Relaxed point defects in Sc3Sb2Te (Immm)

Each is one defect in a periodic cell, named by the atoms that it adds and removes. Nearby atoms may have rearranged, and its site needn't be the most stable one. Unless it was free, the lattice is the bulk crystal's, which may come from another functional.

One interstitial H atom (HSb12Sc18Te6), relaxed in r2SCAN+rVV10 with the lattice free:
37
Lattice="-6.1924 -2.9769 6.2909 -6.1924 2.9769 -6.2909 0 -5.7764 -12.4981" pbc="T T T"
H -8.251 -3.999 -15.009
Sc -6.463 -2.959 -14.763
Te -4.178 -2.828 -12.576
Sc -8.251 -5.812 -12.407
Te -8.251 -2.865 -12.393
Sb -2.058 -5.527 -10.7
Sb -6.18 0.068 -10.457
Sb -10.366 -5.8 -10.377
Sb -6.135 -5.8 -10.377
Sc -10.355 -2.867 -10.312
Sc -6.146 -2.867 -10.312
Sc -3.845 -5.936 -8.472
Sc -8.251 -5.812 -8.399
Sc -4.12 -0.011 -8.431
Sb -8.251 -2.88 -8.308
Sb -4.09 -2.933 -8.306
Te -6.131 -5.805 -6.285
Sc -10.315 -2.894 -6.239
Sc -6.186 -2.894 -6.239
Sc -2.058 -2.909 -6.23
Te -6.207 0.042 -6.25
Sb -4.129 -2.909 -4.166
Sb -8.251 -2.769 -4.175
Sc -8.251 -5.685 -4.097
Sc -4.152 0.029 -4.077
Sc -8.251 0.32 -3.975
Sc -6.189 -2.988 -2.14
Sc -2.058 -2.921 -2.144
Sb -2.058 0.012 -2.09
Sb -6.218 -5.91 -2.015
Sb -10.307 -0.08 -2.027
Sb -6.194 -0.08 -2.027
Te -8.251 -2.956 0.049
Te -4.101 -2.934 0.041
Sc -12.34 0.004 -0.034
Sc -4.161 0.004 -0.034
Sc -6.156 -2.948 2.214

One interstitial C atom (CSb24Sc36Te12), relaxed in r2SCAN+rVV10 with the lattice free:
73
Lattice="0 -11.7494 0.0426 -12.4298 5.8747 -0.0213 0 -5.8294 -12.4957" pbc="T T T"
Sc -8.304 -11.713 -12.453
Sc -4.158 -11.687 -12.467
Te -8.277 -8.772 -12.469
Te -4.118 -8.739 -12.451
Te -0.021 -8.739 -12.451
Sc -12.411 -5.812 -12.489
Sc -8.265 -5.838 -12.475
Te -8.291 -2.898 -12.49
Sb -2.069 -5.495 -10.908
Sb -6.225 -11.716 -10.398
Sb -2.069 -11.574 -10.404
Sb -10.343 -5.841 -10.42
Sb -6.174 -5.841 -10.404
Sb -10.395 0.034 -10.426
Sc -2.069 -14.441 -10.284
Sc -10.351 -8.778 -10.315
Sc -6.213 -8.775 -10.294
Sc -10.355 -2.9 -10.315
Sc -6.218 -2.903 -10.336
Sc -2.069 -8.509 -10.151
C -2.069 -6.694 -9.141
Sc -3.892 -5.978 -8.468
Sc -0.247 -5.978 -8.468
Sc -4.148 -11.78 -8.38
Sc -8.297 -11.741 -8.373
Sc -12.421 -5.906 -8.401
Sc -8.272 -5.867 -8.395
Sb -0.006 -14.717 -8.268
Sb -8.294 -8.802 -8.282
Sb -4.132 -2.968 -8.31
Sb -8.274 -2.927 -8.303
Sb -4.219 -8.901 -8.204
Sb -12.35 -3.027 -8.225
Te -6.156 -5.867 -6.267
Te -10.412 0.007 -6.289
Te -6.229 -0.002 -6.26
Te -2.069 -11.75 -6.211
Sc -10.353 -8.807 -6.205
Sc -6.266 -8.805 -6.174
Sc -2.069 -8.816 -6.192
Te -10.339 -5.876 -6.238
Sc -10.303 -2.93 -6.196
Sc -6.216 -2.932 -6.227
Sc -2.069 -2.935 -6.235
Te -2.069 -5.867 -6.051
Sb -12.416 -2.928 -4.17
Sb -8.256 -2.933 -4.164
Sb -4.14 -2.925 -4.171
Sb -12.428 2.95 -4.192
Sb -8.312 -8.808 -4.143
Sb -4.152 -8.802 -4.148
Sc -12.408 -5.864 -4.077
Sc -8.22 -5.872 -4.122
Sc -8.348 0.002 -4.143
Sc -4.16 0.01 -4.099
Sc -4.178 -5.861 -4.008
Sc -12.39 0.014 -4.029
Sc -10.333 -2.917 -2.156
Sc -2.069 -2.914 -2.152
Sc -10.363 2.95 -2.153
Sb -2.069 -11.729 -2.059
Sc -6.236 -8.791 -2.135
Sc -2.069 -8.794 -2.138
Sb -10.27 -5.862 -2.119
Sc -6.205 -2.925 -2.132
Sb -6.299 0.013 -2.14
Sb -6.235 -5.858 -2.008
Sb -2.069 -5.854 -2.011
Sb -10.333 0.017 -2.029
Sc -4.299 0.016 -0.152
Sc -12.27 -5.859 -0.131
Te -4.164 -8.777 0.017
Te -12.404 -2.902 -0.004

One interstitial Al atom (AlSb24Sc36Te12, net moment 1.7 μB), relaxed in r2SCAN+rVV10 with the lattice free:
73
Lattice="0 -11.7518 -0.0058 -12.4837 5.8759 0.0029 0 5.8698 -12.4995" pbc="T T T"
Te -4.165 -2.944 -12.501
Te -12.476 2.932 -12.498
Sc -2.078 2.774 -10.624
Sb -2.078 -0.061 -10.464
Sb -10.335 0.02 -10.502
Sb -6.23 0.021 -10.456
Sb -10.41 5.897 -10.453
Sb -6.305 5.896 -10.499
Sb -2.078 5.906 -10.5
Sc -6.264 2.961 -10.372
Sc -10.376 8.836 -10.369
Sc -6.257 -2.912 -10.34
Sc -2.078 -2.932 -10.333
Sc -10.383 2.964 -10.337
Sc -8.302 0.024 -8.429
Sc -4.156 -0.002 -8.435
Sc -0.001 -0.002 -8.435
Sc -12.253 0.144 -8.434
Al -2.078 4.404 -8.376
Sc -8.338 5.9 -8.427
Sc -4.387 6.02 -8.431
Sb -8.33 -2.914 -8.318
Sb -4.166 -2.886 -8.317
Sb -4.213 2.92 -8.32
Sb -12.474 2.99 -8.314
Sb -8.31 2.962 -8.315
Sb -12.427 8.796 -8.317
Sc -6.25 -2.908 -6.262
Sc -2.078 -2.921 -6.256
Te -6.227 0.024 -6.256
Te -2.078 -0.031 -6.255
Sc -10.39 2.968 -6.259
Te -10.413 5.9 -6.253
Te -6.286 -5.853 -6.228
Te -2.078 -5.838 -6.162
Sc -10.383 -2.918 -6.231
Te -10.354 0.023 -6.225
Sc -6.257 2.958 -6.228
Sc -2.078 2.813 -6.032
Sb -8.322 -2.923 -4.197
Sb -4.163 -2.932 -4.208
Sb -12.477 2.944 -4.205
Sb -8.319 2.953 -4.194
Sc -8.338 -5.861 -4.088
Sc -4.178 -5.871 -4.069
Sb -12.437 -2.934 -4.142
Sc -12.462 0.005 -4.066
Sc -8.302 0.014 -4.085
Sc -4.153 0.001 -4.073
Sc -0.003 0.001 -4.073
Sb -4.203 2.942 -4.139
Sc -2.078 -8.814 -2.164
Sc -6.253 -2.925 -2.203
Sc -2.078 -2.932 -2.187
Sc -10.387 2.951 -2.2
Sb -10.392 -5.864 -2.074
Sb -6.246 -5.864 -2.077
Sb -2.078 -5.873 -2.07
Sc -10.379 -2.925 -2.149
Sb -10.395 0.012 -2.074
Sb -6.248 0.012 -2.071
Sb -2.078 0.002 -2.051
Sc -6.261 2.951 -2.146
Te -4.212 -2.937 -0.071
Te -12.428 2.939 -0.069
Sc -12.446 -5.87 -0.026
Sc -8.291 -5.859 -0.03
Sc -4.161 -5.885 -0.024
Te -8.318 -2.92 -0.016
Sc -12.479 -0.009 -0.021
Sc -8.349 0.017 -0.027
Sc -4.194 0.006 -0.023
Te -8.322 2.955 -0.013

One interstitial F atom (FSb24Sc36Te12), relaxed in r2SCAN+rVV10 with the lattice free:
73
Lattice="0 -11.7336 0 -12.4733 5.8668 0 0 -5.8668 -12.4365" pbc="T T T"
Te -4.186 -14.696 -12.417
Te -0.006 -14.727 -12.425
Sc -8.365 -11.764 -12.402
Te -8.3 -8.829 -12.417
Sc -4.12 -5.897 -12.402
Sc -0.006 -5.932 -12.417
Sb -2.08 -11.781 -10.427
Sb -6.194 -11.747 -10.445
Sc -2.131 -8.836 -10.357
Sb -10.405 -5.914 -10.427
Sb -6.291 -5.88 -10.445
Sc -10.354 -2.969 -10.357
Sc -2.091 -14.708 -10.284
Sc -10.394 -8.841 -10.284
Sc -6.201 -8.813 -10.273
Sb -2.044 -5.906 -10.327
Sc -6.284 -2.946 -10.273
Sb -10.441 -0.039 -10.327
Sb -0.006 -9.007 -8.467
Sc -0.006 -11.888 -8.412
Sc -8.233 -11.737 -8.445
Sc -4.148 -11.737 -8.398
Sc -8.337 -5.87 -8.398
Sc -4.252 -5.87 -8.445
Sb -0.006 -14.794 -8.262
Sb -8.296 -8.792 -8.286
Sb -4.189 -2.925 -8.286
Sb -4.109 -8.801 -8.247
Sc -0.006 -6.045 -8.182
Sb -8.377 -2.934 -8.247
Te -6.196 -11.718 -6.232
Te -2.066 -11.657 -6.232
Sc -6.218 -8.781 -6.232
Sc -10.38 -8.714 -6.232
Sc -1.895 -8.64 -6.232
F -0.006 -7.205 -6.232
Te -6.289 -5.851 -6.232
Te -10.419 -5.791 -6.232
Te -2.383 -5.716 -6.232
Sc -6.267 -2.914 -6.232
Sc -10.59 -2.773 -6.232
Sc -2.105 -2.848 -6.232
Te -10.102 0.151 -6.232
Sc -0.006 -6.045 -4.282
Sb -8.296 -8.792 -4.178
Sb -4.109 -8.801 -4.217
Sb -0.006 -3.06 -4.202
Sb -8.377 -2.934 -4.217
Sb -4.189 -2.925 -4.178
Sc -0.006 -11.888 -4.052
Sc -8.337 -5.87 -4.066
Sc -4.148 -0.003 -4.066
Sb -0.006 -9.007 -3.997
Sc -4.252 -5.87 -4.019
Sc -8.233 -0.003 -4.019
Sc -6.201 -8.813 -2.191
Sc -2.091 -2.974 -2.18
Sc -6.284 -2.946 -2.191
Sc -10.394 2.893 -2.18
Sc -2.131 -8.836 -2.107
Sb -2.044 -5.906 -2.137
Sc -10.354 -2.969 -2.107
Sb -10.441 -0.039 -2.137
Sb -10.405 -5.914 -2.037
Sb -6.291 -5.88 -2.019
Sb -6.194 -0.013 -2.019
Sb -2.08 -0.048 -2.037
Sc -4.12 -5.897 -0.062
Sc -8.365 -0.03 -0.062
Sc -0.006 -5.932 -0.047
Te -4.186 -2.963 -0.047
Te -0.006 -2.993 -0.039
Te -8.3 2.904 -0.047

One interstitial N atom (NSb24Sc36Te12), relaxed in r2SCAN+rVV10 with the lattice free:
73
Lattice="0 -11.7439 0.0099 -12.4536 5.8719 -0.005 0 -5.8614 -12.4769" pbc="T T T"
Te -0.004 -14.534 -12.464
Te -4.087 -8.806 -12.452
Te -8.374 -2.934 -12.457
Sc -0.004 -11.44 -12.103
Sb -2.358 -11.971 -10.42
Sb -6.265 -11.772 -10.428
N -0.004 -10.238 -10.382
Sb -10.103 -6.099 -10.425
Sb -2.062 -5.981 -10.437
Sb -6.196 -5.9 -10.433
Sb -10.4 -0.109 -10.442
Sc -2.089 -14.807 -10.308
Sc -1.718 -9.064 -10.327
Sc -10.372 -8.935 -10.313
Sc -6.192 -8.844 -10.325
Sc -10.743 -3.193 -10.332
Sc -6.269 -2.972 -10.33
Sc -0.004 -11.468 -8.723
Sc -8.325 -11.753 -8.4
Sb -4.077 -8.815 -8.356
Sc -4.136 -5.881 -8.405
Sc -0.004 -5.745 -8.406
Sb -8.384 -2.943 -8.361
Sb -0.004 -14.562 -8.308
Sc -4.24 -11.742 -8.338
Sb -8.275 -8.826 -8.305
Sc -8.221 -5.87 -8.343
Sb -4.186 -2.954 -8.31
Sb -0.004 -8.57 -7.995
Te -2.045 -11.717 -6.298
Sc -10.367 -8.784 -6.261
Sc -6.175 -8.809 -6.288
Te -10.416 -5.845 -6.303
Sc -6.286 -2.937 -6.293
Sc -2.095 -2.912 -6.266
Sc -2.153 -8.784 -6.16
Te -6.181 -5.871 -6.215
Te -2.082 -5.833 -6.217
Sc -10.308 -2.912 -6.165
Te -10.379 0.039 -6.222
Te -6.28 0.001 -6.22
Sb -8.262 -8.787 -4.243
Sb -4.199 -2.915 -4.248
Sb -0.004 -2.884 -4.234
Sc -4.128 -11.72 -4.129
Sc -0.004 -11.679 -4.118
Sb -4.195 -8.785 -4.139
Sb -0.004 -8.752 -4.149
Sc -8.333 -5.848 -4.134
Sb -8.266 -2.913 -4.144
Sc -4.121 -5.847 -4.035
Sc -0.004 -5.814 -4.05
Sc -8.34 0.025 -4.04
Sc -2.143 -2.908 -2.262
Sc -10.318 2.964 -2.267
Sc -10.365 -2.898 -2.154
Sb -2.078 -11.697 -2.091
Sc -6.279 -8.813 -2.13
Sc -2.096 -8.77 -2.149
Sb -6.274 -5.875 -2.1
Sb -10.383 -5.826 -2.096
Sc -6.182 -2.941 -2.135
Sb -6.187 -0.003 -2.105
Sb -2.031 -5.836 -1.989
Sb -10.431 0.036 -1.994
Te -0.004 -2.695 -0.328
Sc -4.233 -5.876 -0.071
Sc -8.228 -0.004 -0.076
Sc -0.004 -11.586 -0.018
Te -4.186 -8.829 -0.002
Sc -8.322 -5.88 -0.026
Te -8.275 -2.957 -0.007
Sc -4.139 -0.008 -0.031
